Relaxed structures: R-3m KLaO2(0001) on P-3m1 Ge2As2Te5(0001)

4 cells of KLaO2(0001) on 3 of Ge2As2Te5(0001), with [11-20] along [1-100]; the film is strained by −3.9% and −3.9% in the plane and +2.7% along its normal. The learned potential PET-MAD placed the film on the substrate, for up to three pairs of terminations. DFT then relaxed up to 6 Å on each side of the interface, with the rest of the substrate held and the rest of the film rigid, and the same atoms of each slab alone.

The interface (12 As, 12 Ge, 12 K, 12 La, 24 O and 30 Te atoms), relaxed in r2SCAN+rVV10:
102
Lattice="0 7.1205 0 -6.1665 -3.5602 0 0 0 67.2" pbc="T T F"
Te -4.11 -2.373 7.578
Te -6.165 1.187 7.578
Te -2.054 1.187 7.578
As -6.166 -3.559 9.142
As -4.11 0.002 9.142
As -2.055 3.562 9.142
Te -6.162 -1.186 10.968
Te -4.107 2.375 10.968
Te -2.051 5.935 10.968
Ge -4.111 -2.374 12.666
Ge -2.056 1.187 12.666
Ge 0 4.747 12.666
Te -4.111 0 14.44
Te 0 0 14.44
Te -2.056 3.56 14.44
Ge -2.056 -1.187 16.213
Ge -4.111 2.373 16.213
Ge 0 2.373 16.213
Te -4.111 -2.374 17.915
Te -2.056 1.187 17.915
Te 0 4.747 17.915
As -4.111 0 19.781
As 0 0 19.781
As -2.056 3.56 19.781
Te -2.056 -1.187 21.315
Te -4.111 2.373 21.315
Te 0 2.373 21.315
Te -4.111 -2.374 24.45
Te -2.056 1.187 24.45
Te 0 4.747 24.45
As -4.111 0 25.984
As 0 0 25.984
As -2.056 3.56 25.984
Te -2.056 -1.187 27.85
Te -4.111 2.373 27.85
Te 0 2.373 27.85
Ge -4.111 -2.374 29.552
Ge -2.056 1.187 29.552
Ge 0 4.747 29.552
Te -4.111 0 31.325
Te 0 0 31.325
Te -2.056 3.56 31.325
Ge -2.056 -1.187 33.099
Ge -4.111 2.373 33.099
Ge 0 2.373 33.099
Te -2.056 1.192 34.813
Te -4.115 4.739 34.831
Te -0.006 4.751 34.817
As -0.01 0.006 36.63
As -2.052 3.583 36.624
As -4.114 -0.054 36.654
Te -4.111 2.37 38.116
Te -6.163 -1.19 38.203
Te -2.066 -1.191 38.211
K -4.276 0.527 41.166
K -4.284 4.154 41.169
O -3.176 -1.224 42.814
O -3.181 2.336 42.797
O -6.024 -2.998 43.016
O -6.021 0.548 43.013
La -2.002 0.557 43.947
La -2.001 4.113 43.943
La -5.091 -1.225 44.29
La -5.092 2.335 44.267
O -1.061 2.336 45.341
O -1.06 5.895 45.332
O -3.998 0.559 45.461
O -3.997 4.111 45.459
K -6.114 -3.006 47.29
K -3.031 -1.226 47.29
K -6.114 0.554 47.29
K -3.031 2.334 47.29
O -5.087 -1.225 49.191
O -2.004 0.555 49.191
O -5.087 2.335 49.191
O -2.004 4.115 49.191
La -4.059 0.554 50.457
La -0.976 2.334 50.457
La -4.059 4.114 50.457
La -0.976 5.894 50.457
O -6.115 -3.006 51.723
O -3.032 -1.226 51.723
O -6.115 0.554 51.723
O -3.032 2.334 51.723
K -5.087 -1.226 53.623
K -2.003 0.554 53.623
K -5.087 2.334 53.623
K -2.003 4.115 53.623
O -4.111 0.553 55.448
O -4.111 4.113 55.448
O -0.904 2.332 55.547
O -0.904 5.892 55.547
La -3.024 -1.229 56.639
La -3.024 2.332 56.639
La -6.117 -3.008 56.926
La -6.117 0.552 56.926
O -2.072 0.551 57.904
O -2.072 4.112 57.904
O -4.963 -1.228 58.104
O -4.963 2.332 58.104
K -3.854 0.553 59.704
K -3.854 4.113 59.704

The strained slab of R-3m KLaO2(0001) alone (12 K, 12 La and 24 O atoms), relaxed in r2SCAN+rVV10:
48
Lattice="0 7.1205 0 -6.1665 -3.5602 0 0 0 32" pbc="T T F"
K -4.288 0.547 6.775
K -4.288 4.107 6.775
O -3.189 -1.233 8.293
O -3.189 2.327 8.293
O -6.036 -3.013 8.534
O -6.036 0.547 8.534
La -2.004 0.547 9.499
La -2.004 4.107 9.499
La -5.096 -1.233 9.826
La -5.096 2.327 9.826
O -1.066 2.327 10.868
O -1.066 5.887 10.868
O -3.994 0.547 10.993
O -3.994 4.107 10.993
K -6.114 -3.014 12.835
K -3.031 -1.234 12.835
K -6.114 0.546 12.835
K -3.031 2.327 12.835
O -5.087 -1.233 14.735
O -2.003 0.547 14.735
O -5.087 2.327 14.735
O -2.003 4.107 14.735
La -4.059 0.546 16.002
La -0.976 2.326 16.002
La -4.059 4.106 16.002
La -0.976 5.886 16.002
O -6.115 -3.014 17.268
O -3.031 -1.234 17.268
O -6.115 0.546 17.268
O -3.031 2.326 17.268
K -5.086 -1.234 19.168
K -2.003 0.546 19.168
K -5.086 2.326 19.168
K -2.003 4.107 19.168
O -4.111 0.545 20.993
O -4.111 4.105 20.993
O -0.904 2.324 21.091
O -0.904 5.884 21.091
La -3.024 -1.237 22.184
La -3.024 2.323 22.184
La -6.117 -3.016 22.471
La -6.117 0.544 22.471
O -2.071 0.543 23.449
O -2.071 4.104 23.449
O -4.963 -1.236 23.649
O -4.963 2.324 23.649
K -3.854 0.545 25.249
K -3.854 4.105 25.249
